Relaxed surfaces of NiH2Cu6Zn2Ru3Os6 (P3m1)

Miller indices refer to the conventional cell with roughly a = 2.7 Å, c = 37.7 Å. A slab's termination, or an adsorbate's site, needn't be the most stable one. Unless it was free, the lattice is the bulk crystal's, which may come from another functional.

A (0001) slab (6 Cu, 2 H, 1 Ni, 6 Os, 3 Ru and 2 Zn atoms), relaxed in r2SCAN with the first 13 atoms held:
20
Lattice="2.7027 0 0 -1.3514 2.3406 0 0 0 50.9815" pbc="T T F"
Cu 1.351 0.78 12.18
Cu 0 0 14.154
Zn 0 1.56 16.201
Ru 0 0 18.381
Os 0 1.56 20.487
Os 0 0 22.642
Os 0 1.56 24.834
Ru 0 0 26.987
Os 0 1.56 29.144
Os 0 0 31.333
Os 0 1.56 33.49
Ru 0 0 35.599
Zn 1.351 0.78 37.78
H 0 1.56 7.291
Ni 0 0 8.052
H 1.351 0.78 8.804
Cu 0 1.56 10.223
Cu 0 0 39.824
Cu 0 1.56 41.783
Cu 1.351 0.78 43.7

A (01-12) slab (30 Cu, 10 H, 5 Ni, 30 Os, 15 Ru and 10 Zn atoms), relaxed in r2SCAN with the first 43 atoms held:
100
Lattice="2.7027 0 0 0 38.175 0 0 0 27.9068" pbc="T T F"
Ni 1.351 0.289 11.63
Ru 0 19.372 11.631
Os 1.351 25.921 11.608
Zn 0 30.275 11.856
Cu 0 2.531 12.139
Os 1.351 21.608 12.141
Os 0 15.059 12.164
Cu 1.351 32.403 12.379
H 0 37.728 12.507
Cu 1.351 4.581 12.672
Ru 0 10.831 12.686
Os 1.351 17.33 12.669
Ru 1.351 28.206 12.898
Cu 0 34.458 12.911
H 1.351 1.312 13.076
Cu 0 6.635 13.205
Os 1.351 13.016 13.202
Os 1.351 23.972 13.421
Cu 1.351 36.508 13.444
Zn 1.351 8.763 13.728
Os 0 26.208 13.931
Ni 0 0.576 13.953
Ru 1.351 19.659 13.954
Zn 1.351 30.562 14.179
Cu 1.351 2.818 14.462
Os 1.351 15.346 14.487
Os 0 21.895 14.464
Cu 0 32.69 14.702
H 1.351 38.015 14.83
Cu 0 4.868 14.995
Ru 1.351 11.118 15.009
Os 0 17.617 14.992
Ru 0 28.493 15.221
Cu 1.351 34.745 15.234
H 0 1.599 15.399
Cu 1.351 6.922 15.527
Os 0 13.303 15.525
Os 0 24.259 15.744
Cu 0 36.795 15.767
Zn 0 9.05 16.051
Ni 1.351 0.863 16.276
Ru 0 19.946 16.277
Os 1.351 26.495 16.254
Zn 0 29.744 7.351
Cu 1.351 31.95 8.068
Ru 1.351 27.66 8.341
Cu 0 34.052 8.631
H 1.351 1.022 8.695
Os 1.351 23.393 8.851
Cu 1.351 36.124 9.06
Os 0 25.624 9.235
Ni 0 0.245 9.41
Ru 1.351 19.089 9.395
Zn 1.351 29.99 9.624
Os 0 21.315 9.811
Cu 1.351 2.38 9.928
Os 1.351 14.801 9.909
H 1.351 37.615 10.043
Cu 0 32.147 10.2
Os 0 17.034 10.344
Ru 1.351 10.624 10.474
Ru 0 27.888 10.542
Cu 0 4.396 10.559
Cu 1.351 34.241 10.737
H 0 1.09 10.869
Os 0 12.762 10.862
Cu 1.351 6.426 11.068
Os 0 23.689 11.074
Zn 0 8.496 11.212
Cu 0 36.289 11.218
Cu 0 3.03 16.689
Zn 0 30.802 16.729
Os 1.351 22.175 16.809
Cu 1.351 32.884 16.829
Os 0 15.644 16.852
H 0 0.058 17.035
Cu 1.351 5.07 17.167
Os 1.351 17.921 17.342
Cu 0 34.919 17.34
Ru 0 11.429 17.384
Ru 1.351 28.691 17.516
Cu 0 7.158 17.692
H 1.351 1.702 17.869
Os 1.351 13.617 17.894
Cu 1.351 36.937 17.976
Os 1.351 24.551 18.097
Zn 1.351 9.323 18.233
Ni 0 0.894 18.497
Os 0 26.735 18.54
Ru 1.351 20.248 18.647
Cu 1.351 3.19 18.849
Os 0 22.474 19.014
H 1.351 0.117 19.21
Os 1.351 15.941 19.197
Cu 0 5.262 19.271
Os 0 18.181 19.554
Ru 1.351 11.699 19.692
Cu 1.351 7.364 19.821
Os 0 13.878 20.119
Zn 0 9.543 20.469

A (10-10) slab (30 Cu, 10 H, 5 Ni, 30 Os, 15 Ru and 10 Zn atoms), relaxed in r2SCAN with the first 32 atoms held:
100
Lattice="2.7027 0 0 0 37.8869 0 0 0 26.9034" pbc="T T F"
Cu 1.351 2.165 11.891
Zn 1.351 8.154 11.891
Os 1.351 12.44 11.891
Os 1.351 16.787 11.891
Os 1.351 21.097 11.891
Os 1.351 25.443 11.891
Cu 1.351 33.756 11.891
H 1.351 37.05 11.891
H 0 0.84 12.671
Cu 0 4.134 12.671
Zn 0 29.734 12.671
Cu 0 35.725 12.671
Ni 1.351 0.002 13.452
Cu 1.351 6.107 13.452
Ru 1.351 10.334 13.452
Os 1.351 14.595 13.452
Ru 1.351 18.941 13.452
Os 1.351 23.287 13.452
Ru 1.351 27.553 13.452
Cu 1.351 31.781 13.452
Cu 0 2.165 14.232
Zn 0 8.154 14.232
Os 0 12.44 14.232
Os 0 16.787 14.232
Os 0 21.097 14.232
Os 0 25.443 14.232
Cu 0 33.756 14.232
H 0 37.05 14.232
H 1.351 0.84 15.012
Cu 1.351 4.134 15.012
Zn 1.351 29.734 15.012
Cu 1.351 35.725 15.012
Cu 1.351 2.25 7.742
H 0 0.614 8.017
Zn 0 29.705 8.093
Cu 0 4.219 8.381
Ru 1.351 10.438 8.844
Os 1.351 14.635 8.83
Ru 1.351 18.942 8.846
Os 1.351 23.269 8.841
Ru 1.351 27.546 8.855
Ni 1.351 0.104 8.957
Cu 1.351 31.76 9.039
Cu 1.351 6.179 9.068
Zn 0 8.233 9.316
Os 0 12.503 9.522
Os 0 16.786 9.543
Os 0 21.097 9.541
Os 0 25.426 9.502
H 0 37.02 9.533
Cu 0 2.197 9.796
Cu 0 33.742 9.785
Zn 1.351 29.69 10.407
Cu 1.351 35.759 10.366
H 1.351 0.834 10.463
Cu 1.351 4.189 10.514
Ru 0 10.351 11.048
Os 0 14.605 11.107
Ru 0 18.945 11.095
Os 0 23.291 11.093
Ru 0 27.517 11.072
Cu 0 6.179 11.211
Cu 0 31.738 11.219
Ni 0 37.854 11.176
Ni 0 0.03 15.726
Cu 0 6.139 15.67
Cu 0 31.714 15.683
Ru 0 10.363 15.839
Os 0 14.605 15.836
Ru 0 18.941 15.829
Os 0 23.279 15.827
Ru 0 27.546 15.806
Zn 1.351 8.195 16.447
Cu 1.351 33.7 16.387
H 1.351 37.05 16.44
Cu 1.351 2.123 16.534
Os 1.351 12.467 16.618
Os 1.351 16.798 16.609
Os 1.351 21.086 16.609
Os 1.351 25.43 16.603
Cu 0 4.137 17.113
Cu 0 35.69 17.11
H 0 0.865 17.366
Zn 0 29.641 17.59
Cu 1.351 6.116 17.844
Cu 1.351 31.7 17.819
Ni 1.351 37.782 17.947
Ru 1.351 27.459 18.11
Ru 1.351 10.357 18.176
Os 1.351 14.61 18.202
Ru 1.351 18.946 18.196
Os 1.351 23.277 18.188
Cu 0 33.66 18.516
Zn 0 8.149 18.719
Os 0 16.783 18.838
Os 0 21.105 18.838
Os 0 12.459 18.866
Os 0 25.393 18.893
H 0 37.277 18.885
Cu 1.351 35.631 19.161

A (10-14) slab (30 Cu, 10 H, 5 Ni, 30 Os, 15 Ru and 10 Zn atoms), relaxed in r2SCAN with the first 46 atoms held:
100
Lattice="2.7027 0 0 0 39.0266 0 0 0 27.8911" pbc="T T F"
Ru 1.351 17.826 11.547
Ni 1.351 37.344 11.548
Os 1.351 24.513 11.592
Cu 0 2.515 11.782
Ru 0 8.91 11.755
Os 0 15.548 11.788
Zn 1.351 6.606 11.989
H 0 36.343 12.104
Cu 0 30.853 12.355
Cu 1.351 34.869 12.544
Os 1.351 22.045 12.59
Cu 0 0.23 12.824
Os 0 13.046 12.777
Os 0 19.733 12.822
Cu 1.351 4.245 13.013
Os 1.351 10.767 13.017
H 1.351 37.783 13.264
Zn 0 28.491 13.379
Ru 1.351 26.187 13.613
Cu 1.351 32.583 13.586
Ru 0 17.265 13.819
Ni 0 36.782 13.82
Os 0 23.951 13.864
Ru 1.351 8.348 14.027
Cu 1.351 1.954 14.054
Os 1.351 14.987 14.06
Zn 0 6.045 14.261
H 1.351 35.781 14.377
Cu 1.351 30.292 14.627
Cu 0 34.307 14.816
Os 0 21.484 14.862
Os 1.351 12.484 15.049
Os 1.351 19.171 15.094
Cu 1.351 38.695 15.097
Cu 0 3.683 15.285
Os 0 10.205 15.289
H 0 37.221 15.536
Zn 1.351 27.93 15.651
Ru 0 25.625 15.885
Cu 0 32.022 15.859
Ru 1.351 16.703 16.092
Os 1.351 23.39 16.137
Ni 1.351 36.22 16.093
Cu 0 1.392 16.326
Ru 0 7.787 16.299
Os 0 14.425 16.332
Ru 0 10.03 7.324
Zn 1.351 7.725 7.385
Os 0 14.199 8.297
Os 1.351 11.943 8.422
H 1.351 38.631 8.608
Cu 0 1.233 8.706
Cu 1.351 5.375 8.772
Ru 1.351 9.521 9.436
Ru 0 18.379 9.356
Ni 0 37.925 9.42
Os 1.351 16.128 9.506
Cu 1.351 33.623 9.487
Cu 1.351 3.057 9.67
Zn 0 7.228 9.704
H 1.351 36.864 9.785
Os 0 22.581 10.401
Cu 1.351 31.345 10.356
Cu 0 35.473 10.357
Os 1.351 13.634 10.478
Os 1.351 20.305 10.549
Cu 1.351 0.753 10.721
Os 0 11.355 10.709
Cu 0 4.804 10.834
Zn 1.351 28.931 11.018
H 0 38.331 11.068
Ru 0 26.708 11.452
Cu 0 33.128 11.451
Zn 1.351 5.562 16.57
H 0 35.238 16.575
Cu 0 29.727 16.811
Cu 1.351 33.787 16.916
Os 1.351 20.899 17.17
Cu 1.351 3.192 17.312
Os 0 11.903 17.348
Cu 0 38.092 17.313
Os 0 18.582 17.395
Os 1.351 9.66 17.488
H 1.351 36.704 17.866
Zn 0 27.301 17.981
Cu 1.351 31.481 17.967
Ru 1.351 25.025 18.157
Ni 0 35.641 18.223
Cu 1.351 0.901 18.264
Ru 0 16.119 18.406
Os 0 22.79 18.44
Os 1.351 13.865 18.493
Cu 1.351 29.174 18.872
Cu 0 33.305 18.929
H 1.351 34.918 19.028
Os 0 20.345 19.47
Os 1.351 18.066 19.552
Zn 1.351 26.744 20.268
Ru 0 24.47 20.374
Os 1.351 22.26 20.647

A (01-11) slab (30 Cu, 10 H, 5 Ni, 30 Os, 15 Ru and 10 Zn atoms), relaxed in r2SCAN with the first 39 atoms held:
100
Lattice="2.7027 0 0 -1.3514 37.9592 0 0 0 27.2073" pbc="T T F"
Cu 0 34.173 11.41
Ru 1.351 19.338 11.545
Cu 0 4.511 11.679
Os 1.351 15 11.813
H 0 1.223 11.882
Os 0 25.876 11.923
Ru 1.351 10.748 12.076
Cu 1.351 36.186 12.067
Os 0 21.538 12.191
Cu 1.351 6.529 12.336
Zn 1.351 30.207 12.437
Os 0 17.236 12.456
Ni 1.351 0.434 12.713
Os 0 12.898 12.725
Zn 0 8.62 12.989
Cu 0 32.298 13.089
Cu 0 2.642 13.358
Ru 0 28.078 13.35
H 1.351 37.605 13.543
Os 0 23.82 13.613
Cu 1.351 34.317 13.746
Ru 0 19.482 13.881
Cu 1.351 4.655 14.015
Os 0 15.145 14.149
H 1.351 1.367 14.219
Os 1.351 26.02 14.259
Ru 0 10.892 14.412
Cu 0 36.33 14.404
Os 1.351 21.683 14.527
Cu 0 6.673 14.672
Os 1.351 17.38 14.793
Zn 0 30.351 14.773
Ni 0 0.579 15.049
Os 1.351 13.042 15.061
Zn 1.351 8.764 15.325
Cu 1.351 32.443 15.426
Cu 1.351 2.786 15.694
Ru 1.351 28.222 15.686
H 0 37.75 15.879
H 0 1.184 7.626
Zn 1.352 29.899 7.872
Ni 1.352 0.45 8.354
Cu 0 32.016 8.691
Ru 0.001 27.788 8.763
Cu 0 2.515 8.888
H 1.352 37.408 8.865
Os 0 23.513 9.016
Ru 0 19.191 9.294
Cu 1.352 34.047 9.311
Os 0.001 14.88 9.546
Os 1.352 25.71 9.538
Cu 1.351 4.468 9.59
H 1.352 1.144 9.821
Os 1.351 21.386 9.849
Cu 0 36.103 9.764
Ru 0 10.678 9.852
Os 1.351 17.081 10.117
Cu 0 6.462 10.198
Zn 0 30.026 10.178
Os 1.352 12.787 10.374
Ni 0 0.265 10.493
Zn 1.351 8.515 10.464
Cu 1.351 32.12 10.863
Ru 1.352 27.895 10.977
Cu 1.351 2.495 11.108
Os 1.352 23.678 11.259
H 0 37.415 11.281
Cu 0 34.447 15.937
Os 1.351 23.962 15.985
Cu 0 4.78 16.23
Ru 1.351 19.63 16.257
Os 1.352 15.299 16.529
Cu 1.351 36.476 16.54
H 0 1.455 16.565
Os 0 26.161 16.624
Ru 1.351 11.064 16.8
Cu 1.351 6.817 16.866
Os 0 21.821 16.901
Os 0 17.537 17.165
Zn 1.351 30.441 17.335
Ni 1.351 0.708 17.363
Os 0 13.213 17.444
Zn 0 8.924 17.529
Cu 0 32.523 17.53
Cu 0 2.849 17.865
Ru -0.001 28.288 17.994
Cu 1.351 34.529 18.06
H 0 0.19 18.323
Os 0 24.111 18.34
Cu 1.351 4.869 18.358
Ru 0 19.782 18.618
Cu -0.001 36.533 18.601
Os 0 15.449 18.891
Os 1.351 26.272 18.906
Cu 0 6.902 19.022
Ru 0 11.195 19.124
Os 1.352 21.98 19.122
Os 1.351 17.66 19.389
Os 1.351 13.341 19.685
Zn 1.351 9.01 19.785

A (10-13) slab (30 Cu, 10 H, 5 Ni, 30 Os, 15 Ru and 10 Zn atoms), relaxed in r2SCAN with the first 41 atoms held:
100
Lattice="2.7027 0 0 1.3514 38.5322 0 0 0 27.4857" pbc="T T F"
Os 2.703 15.937 11.454
H 1.351 38.22 11.617
Ru 2.703 9.308 11.813
Os 1.351 22.47 11.872
Cu 2.703 2.927 12.217
Zn 1.351 7.023 12.183
Os 2.703 20.175 12.24
Cu 1.351 33.049 12.245
Ni 2.703 37.254 12.231
Zn 2.703 28.952 12.28
Os 2.703 13.498 12.589
Ru 1.351 26.665 12.649
H 1.351 36.288 12.846
Os 1.351 11.237 12.964
Os 2.703 24.448 13.032
Cu 1.351 4.726 13.344
Cu 2.703 0.707 13.393
Ru 2.703 17.77 13.381
Cu 1.351 30.823 13.42
Cu 2.703 34.842 13.371
Os 1.351 15.511 13.756
H 2.703 37.794 13.918
Ru 1.351 8.882 14.114
Os 2.703 22.044 14.173
Cu 1.351 2.5 14.519
Zn 2.703 6.596 14.484
Os 1.351 19.749 14.541
Cu 2.703 32.622 14.547
Ni 1.351 36.827 14.533
Zn 1.351 28.525 14.581
Os 1.351 13.071 14.891
Ru 2.703 26.238 14.951
H 2.703 35.861 15.147
Os 2.703 10.81 15.265
Os 1.351 24.022 15.333
Cu 2.703 4.299 15.645
Cu 1.351 0.28 15.694
Ru 1.351 17.344 15.683
Cu 2.703 30.396 15.721
Cu 1.351 34.416 15.673
Os 2.703 15.084 16.057
Ru 2.703 10.165 7.323
Zn 1.352 7.868 7.521
Os 2.703 14.384 8.049
Os 1.351 12.14 8.308
Ru 2.703 18.62 8.85
Cu 1.351 5.606 9.045
Os 1.351 16.379 9.138
Cu 2.702 1.462 9.221
H 2.704 38.359 9.201
Cu 1.351 31.672 9.284
Ru 1.352 9.783 9.461
Os 2.703 22.871 9.647
Zn 2.703 7.51 9.865
Os 1.351 20.613 9.934
Zn 1.351 29.233 9.876
Ni 1.352 37.695 10.047
Cu 1.351 3.343 10.076
Cu 2.703 33.48 10.216
Os 1.351 13.949 10.261
Ru 2.703 27.054 10.458
H 2.703 36.658 10.49
Os 2.703 11.689 10.626
Os 1.351 24.868 10.707
Cu 2.702 5.155 11.136
Ru 1.351 18.203 11.061
Cu 1.351 35.322 11.143
Cu 2.703 31.155 11.241
Cu 1.351 1.1 11.26
H 1.352 37.405 16.163
Ru 2.702 8.485 16.437
Os 1.351 21.598 16.512
Cu 2.703 2.08 16.684
Cu 1.352 32.184 16.714
Zn 1.351 6.266 16.815
Ni 2.703 36.448 16.765
Os 2.703 19.298 16.872
Zn 2.703 28.038 16.928
Os 2.703 12.635 17.219
Ru 1.352 25.776 17.256
H 1.351 35.477 17.31
Os 1.351 10.414 17.507
Cu 1.352 3.925 17.67
Os 2.703 23.56 17.669
Cu 2.703 34.016 17.739
Cu 1.351 29.908 17.898
Cu 1.352 38.342 17.926
Ru 2.703 16.899 18.026
Os 1.352 14.656 18.25
H 2.703 36.987 18.535
Cu 1.352 1.708 18.676
Os 2.703 21.177 18.839
Cu 2.703 31.766 18.802
Ni 1.351 35.929 18.928
Os 1.351 18.909 19.058
Zn 1.352 27.619 19.276
Ru 2.703 25.35 19.5
Cu 1.352 33.608 19.749
H 2.703 35.268 19.767
Os 1.352 23.159 19.902

A (01-14) slab (30 Cu, 10 H, 5 Ni, 30 Os, 15 Ru and 10 Zn atoms), relaxed in r2SCAN with the first 46 atoms held:
100
Lattice="2.7027 0 0 0 39.0266 0 0 0 27.8921" pbc="T T F"
Ru 1.351 18.949 11.548
Ni 1.351 38.467 11.547
Os 1.351 12.264 11.593
Cu 0 1.727 11.786
Os 0 21.23 11.788
Ru 0 27.871 11.755
Cu 1.351 3.826 12.071
Cu 0 5.929 12.355
H 0 37.84 12.506
Zn 1.351 8.103 12.621
Os 1.351 14.73 12.591
Zn 0 30.363 12.746
Os 0 17.045 12.822
Os 0 23.73 12.778
H 1.351 0.628 12.861
Os 1.351 26.01 13.018
Cu 1.351 32.538 13.012
Cu 0 34.642 13.296
Ru 1.351 10.594 13.613
Cu 1.351 36.741 13.581
Ni 0 0.001 13.82
Ru 0 19.511 13.821
Os 0 12.826 13.865
Ru 1.351 28.433 14.027
Cu 1.351 2.289 14.058
Os 1.351 21.791 14.061
Cu 0 4.387 14.343
Cu 1.351 6.491 14.627
H 1.351 38.402 14.778
Zn 0 8.665 14.893
Os 0 15.292 14.863
Zn 1.351 30.925 15.018
H 0 1.19 15.133
Os 1.351 17.607 15.095
Os 1.351 24.291 15.05
Os 0 26.572 15.29
Cu 0 33.099 15.285
Cu 1.351 35.203 15.568
Ru 0 11.156 15.885
Cu 0 37.302 15.853
Ni 1.351 0.563 16.092
Os 1.351 13.387 16.138
Ru 1.351 20.072 16.093
Cu 0 2.85 16.33
Os 0 22.353 16.333
Ru 0 28.994 16.299
Ru 0 26.704 7.33
Zn 0 29.366 8.226
Os 0 22.591 8.309
Os 1.351 24.85 8.424
H 1.351 38.932 8.547
Cu 1.351 31.574 8.775
Cu 0 33.738 9.101
Cu 1.351 35.859 9.29
Ni 0 38.226 9.334
Ru 0 18.399 9.362
Ru 1.351 27.326 9.4
Os 1.351 20.657 9.509
Cu 1.351 1.383 9.616
Cu 0 3.472 10.017
H 1.351 37.473 10.012
Cu 1.351 5.588 10.264
Zn 0 7.739 10.329
Os 0 14.195 10.401
Os 1.351 16.47 10.548
Os 1.351 23.16 10.485
Zn 1.351 29.797 10.538
H 0 0.155 10.71
Os 0 25.452 10.703
Cu 0 32.027 10.876
Cu 1.351 34.175 11.166
Ru 0 10.08 11.426
Cu 0 36.266 11.399
Cu 1.351 4.903 16.494
Cu 0 7.025 16.772
H 0 38.896 16.94
Zn 1.351 9.242 17.107
Os 1.351 15.873 17.173
Os 0 24.881 17.349
Zn 0 31.375 17.347
Os 0 18.19 17.39
Cu 1.351 33.489 17.385
Os 1.351 27.113 17.499
H 1.351 1.607 17.589
Cu 0 35.6 17.63
Cu 1.351 37.695 18.023
Ru 1.351 11.704 18.211
Ni 0 0.862 18.296
Cu 1.351 3.201 18.421
Os 0 13.952 18.445
Ru 0 20.652 18.402
Os 1.351 22.912 18.489
Cu 0 5.311 18.561
Cu 1.351 7.461 18.873
H 1.351 0.161 19.086
Zn 0 9.667 19.391
Os 0 16.457 19.451
Os 1.351 18.72 19.558
Ru 0 12.343 20.387
Os 1.351 14.533 20.625

A (10-11) slab (30 Cu, 10 H, 5 Ni, 30 Os, 15 Ru and 10 Zn atoms), relaxed in r2SCAN with the first 41 atoms held:
100
Lattice="2.7027 0 0 1.3514 37.9592 0 0 0 27.5363" pbc="T T F"
Cu 2.703 33.499 11.494
Ru 2.703 10.026 11.607
H 2.703 36.787 11.697
Cu 1.351 1.824 11.882
Os 2.703 14.279 11.87
Zn 1.351 29.437 12.025
Ru 2.703 18.616 12.138
Zn 1.351 7.802 12.252
Os 2.703 22.954 12.406
Cu 1.351 35.416 12.394
Os 1.351 12.08 12.516
H 2.703 0.453 12.579
Ru 2.703 27.212 12.669
Cu 2.703 3.741 12.782
Os 1.351 16.418 12.784
Cu 2.703 31.432 12.93
Os 1.351 20.72 13.05
Os 1.351 25.058 13.318
Ni 2.703 37.528 13.306
Cu 1.351 5.663 13.683
Cu 1.351 33.355 13.83
Ru 1.351 9.882 13.944
H 1.351 36.643 14.033
Cu 2.703 1.68 14.219
Os 1.351 14.134 14.206
Zn 2.703 29.292 14.361
Ru 1.351 18.472 14.474
Zn 2.703 7.658 14.588
Os 1.351 22.81 14.742
Cu 2.703 35.272 14.73
H 1.351 0.309 14.916
Os 2.703 11.935 14.852
Ru 1.351 27.067 15.005
Cu 1.351 3.597 15.119
Os 2.703 16.274 15.12
Cu 1.351 31.288 15.266
Os 2.703 20.576 15.386
Ni 1.351 37.383 15.643
Os 2.703 24.914 15.654
Cu 2.703 5.519 16.019
Cu 2.703 33.211 16.167
Cu 1.352 2.172 7.743
H 2.703 0.524 7.914
Cu 2.703 4.097 8.501
Cu 2.703 31.78 8.722
Ni 2.703 37.92 8.823
Cu 1.352 6.001 9.314
H 1.351 36.918 9.338
Ru 1.351 10.242 9.391
Cu 1.351 33.688 9.43
Os 1.351 14.445 9.602
Zn 2.702 29.427 9.606
Zn 2.703 8.025 9.718
Cu 2.703 1.994 9.791
Ru 1.351 18.751 9.889
Cu 2.703 35.632 10.114
Os 2.703 12.268 10.168
Os 1.351 23.076 10.153
H 1.351 0.6 10.372
Os 2.703 16.555 10.443
Ru 1.352 27.333 10.447
Cu 1.352 3.931 10.633
Os 2.704 20.865 10.71
Cu 1.351 31.499 10.726
Os 2.702 25.192 10.958
Ni 1.352 37.651 11.035
Cu 2.703 5.87 11.455
Ru 2.702 9.759 16.336
H 2.703 36.502 16.295
Cu 1.352 1.488 16.508
Os 2.703 13.996 16.587
Zn 1.351 29.101 16.748
Zn 1.351 7.551 16.817
Ru 2.703 18.329 16.85
Cu 1.351 35.139 16.878
Os 2.703 22.656 17.119
Os 1.351 11.814 17.238
H 2.703 0.209 17.294
Cu 2.703 3.44 17.253
Ru 2.702 26.895 17.348
Os 1.351 16.14 17.494
Cu 2.702 31.073 17.508
Os 1.351 20.423 17.762
Ni 2.703 37.178 17.844
Os 1.351 24.748 18.028
Cu 1.352 5.384 18.147
Cu 1.351 33.018 18.256
Ru 1.352 9.612 18.665
H 1.351 36.652 18.762
Os 1.351 13.86 18.948
Cu 2.702 34.973 18.926
Zn 2.703 7.379 19.094
Zn 2.702 28.973 19.132
Ru 1.351 18.188 19.214
Os 2.702 11.671 19.479
Os 1.351 22.529 19.483
Ru 1.351 26.749 19.627
Os 2.703 15.989 19.719
Os 2.703 20.311 19.981
Os 2.702 24.625 20.294

A (10-12) slab (30 Cu, 10 H, 5 Ni, 30 Os, 15 Ru and 10 Zn atoms), relaxed in r2SCAN with the first 40 atoms held:
100
Lattice="2.7027 0 0 0 38.175 0 0 0 26.5664" pbc="T T F"
Cu 1.351 33.406 11.084
Os 0 16.278 11.326
Os 1.351 22.824 11.349
Zn 0 29.318 11.365
H 1.351 36.675 11.488
Cu 0 5.487 11.565
Cu 1.351 1.479 11.856
Os 0 20.555 11.855
Ru 1.351 27.058 11.872
Ru 0 9.682 12.083
Cu 0 35.264 12.1
Os 0 24.868 12.387
Cu 1.351 31.254 12.39
H 0 0.068 12.468
Zn 1.351 7.423 12.59
Os 0 13.911 12.606
Cu 0 3.337 12.872
Os 1.351 11.677 13.116
Ru 0 18.224 13.139
Ni 1.351 37.315 13.139
Cu 0 33.119 13.407
Os 1.351 15.991 13.649
Os 0 22.537 13.672
Zn 1.351 29.031 13.688
H 0 36.388 13.811
Cu 1.351 5.2 13.888
Cu 0 1.192 14.179
Os 1.351 20.268 14.178
Ru 0 26.771 14.195
Ru 1.351 9.395 14.406
Cu 1.351 34.977 14.423
Os 1.351 24.581 14.71
Cu 0 30.967 14.713
H 1.351 37.956 14.791
Zn 0 7.136 14.913
Os 1.351 13.624 14.929
Cu 1.351 3.05 15.195
Os 0 11.39 15.439
Ru 1.351 17.937 15.462
Ni 0 37.028 15.462
Ru 0 10.272 7.547
Cu 1.351 2.054 7.734
H 0 0.392 7.81
Zn 1.351 7.989 7.848
Os 0 14.521 8.021
Cu 1.351 31.858 8.212
Os 1.351 12.298 8.414
Cu 0 3.949 8.57
Ru 0 18.797 8.566
Ni 1.351 37.961 8.686
Os 1.351 16.577 8.988
Zn 1.351 29.456 8.951
Cu 0 33.718 9.033
Os 0 23.09 9.106
H 0 36.93 9.149
Cu 1.351 5.854 9.368
Os 1.351 20.852 9.526
Ru 1.351 10.008 9.704
Ru 0 27.315 9.661
Cu 0 1.763 9.764
Cu 1.351 35.613 9.839
Os 1.351 25.148 10.042
Cu 0 31.455 10.195
H 1.351 0.349 10.269
Zn 0 7.767 10.255
Os 1.351 14.218 10.256
Cu 1.351 3.647 10.681
Os 0 11.982 10.754
Ru 1.351 18.515 10.797
Ni 0 37.575 10.88
Cu 1.351 32.805 15.594
Os 0 15.708 15.992
Os 1.351 22.234 16.032
H 1.351 36.09 16.039
Cu 0 4.99 16.079
Zn 0 28.682 16.058
Cu 1.351 0.829 16.434
Os 0 19.96 16.531
Ru 1.351 26.448 16.524
Cu 0 34.677 16.525
Ru 0 9.141 16.752
Cu 1.351 30.601 16.912
Os 0 24.261 17.069
H 0 37.673 17.147
Cu 0 2.72 17.243
Zn 1.351 6.961 17.275
Os 0 13.335 17.282
Ni 1.351 36.649 17.635
Os 1.351 11.135 17.697
Cu 0 32.499 17.71
Ru 0 17.637 17.833
Cu 1.351 4.584 18.06
Os 1.351 15.41 18.201
Os 0 21.956 18.381
Zn 1.351 28.408 18.432
H 0 36.067 18.521
Cu 1.351 34.382 18.562
Os 1.351 19.705 18.737
Ru 0 26.158 18.79
Os 1.351 23.996 19.324

A (01-16) slab (30 Cu, 10 H, 5 Ni, 30 Os, 15 Ru and 10 Zn atoms), relaxed in r2SCAN with the first 38 atoms held:
100
Lattice="2.7027 0 0 0 40.406 0 0 0 25.1687" pbc="T T F"
Cu 0 32.736 10.55
Cu 0 1.164 10.604
Cu 1.351 3.286 10.649
Ru 1.351 16.946 10.578
Os 0 19.24 10.56
Cu 1.351 34.854 10.597
Ni 0 37.153 10.577
Cu 1.351 39.453 10.556
Zn 0 5.477 10.669
Os 1.351 24.128 11.244
Os 0 21.835 11.262
Ru 0 8.063 11.375
Os 1.351 10.309 11.374
H 1.351 36.639 11.599
H 0 38.482 11.748
Ru 1.351 26.648 11.974
Os 1.351 12.872 12.088
Os 0 15.198 12.058
Zn 1.351 29.236 12.679
Cu 0 31.427 12.699
Cu 1.351 33.55 12.744
Cu 1.351 1.978 12.798
Cu 0 4.1 12.844
Ru 0 17.76 12.773
Os 1.351 20.053 12.755
Cu 0 35.667 12.792
Ni 1.351 37.967 12.771
Cu 0 40.267 12.751
Zn 1.351 6.29 12.864
Os 0 24.942 13.439
Os 1.351 22.649 13.457
Ru 1.351 8.877 13.569
Os 0 11.122 13.569
H 0 37.452 13.794
H 1.351 39.295 13.943
Ru 0 27.462 14.169
Os 0 13.685 14.283
Os 1.351 16.012 14.253
H 0 37.265 7.593
Os 1.351 11.249 7.748
Os 0 13.505 7.749
Ru 1.351 24.98 7.725
H 1.351 35.054 7.65
Zn 1.351 27.711 8.293
Zn 1.351 4.846 8.436
Ru 0 16.146 8.395
Cu 0 34.266 8.438
Ni 1.351 36.559 8.401
Os 1.351 18.376 8.474
Cu 0 38.822 8.456
Cu 1.351 0.558 8.604
Cu 0 2.698 8.612
Cu 0 29.945 8.565
Cu 1.351 32.098 8.588
Os 0 23.264 9.033
Os 1.351 21.013 9.1
Os 0 9.484 9.161
Ru 1.351 7.296 9.264
H 0 35.985 9.342
H 1.351 37.748 9.619
Ru 0 25.834 9.716
Os 1.351 14.388 9.838
Os 0 12.072 9.856
Zn 0 28.411 10.546
Cu 1.351 30.628 10.612
Cu 1.351 32.137 14.78
Cu 0 34.258 14.808
Cu 1.351 36.393 14.837
Cu 1.351 0.526 14.861
Cu 0 2.635 14.86
Cu 1.351 4.817 14.9
Zn 0 30.001 14.896
Ni 0 38.724 14.89
Zn 0 7.087 14.986
Ru 1.351 18.572 15.005
Os 0 20.871 15.015
Os 0 23.475 15.67
Os 1.351 25.736 15.667
Ru 0 9.667 15.821
Os 1.351 11.926 15.798
H 1.351 38.173 15.93
Os 0 16.817 16.413
Ru 1.351 28.252 16.382
Os 1.351 14.558 16.491
Cu 1.351 3.305 16.847
Cu 0 32.834 16.832
Cu 1.351 34.97 16.82
Cu 0 1.147 16.893
Cu 0 5.493 16.93
Cu 0 37.123 16.887
Ni 1.351 39.448 16.925
Ru 0 19.42 17.114
Os 1.351 21.674 17.126
Zn 1.351 30.749 17.121
Zn 1.351 7.757 17.197
Os 1.351 24.31 17.774
Os 0 26.532 17.806
H 0 39.949 17.754
Ru 1.351 10.557 17.911
Os 0 12.757 17.876
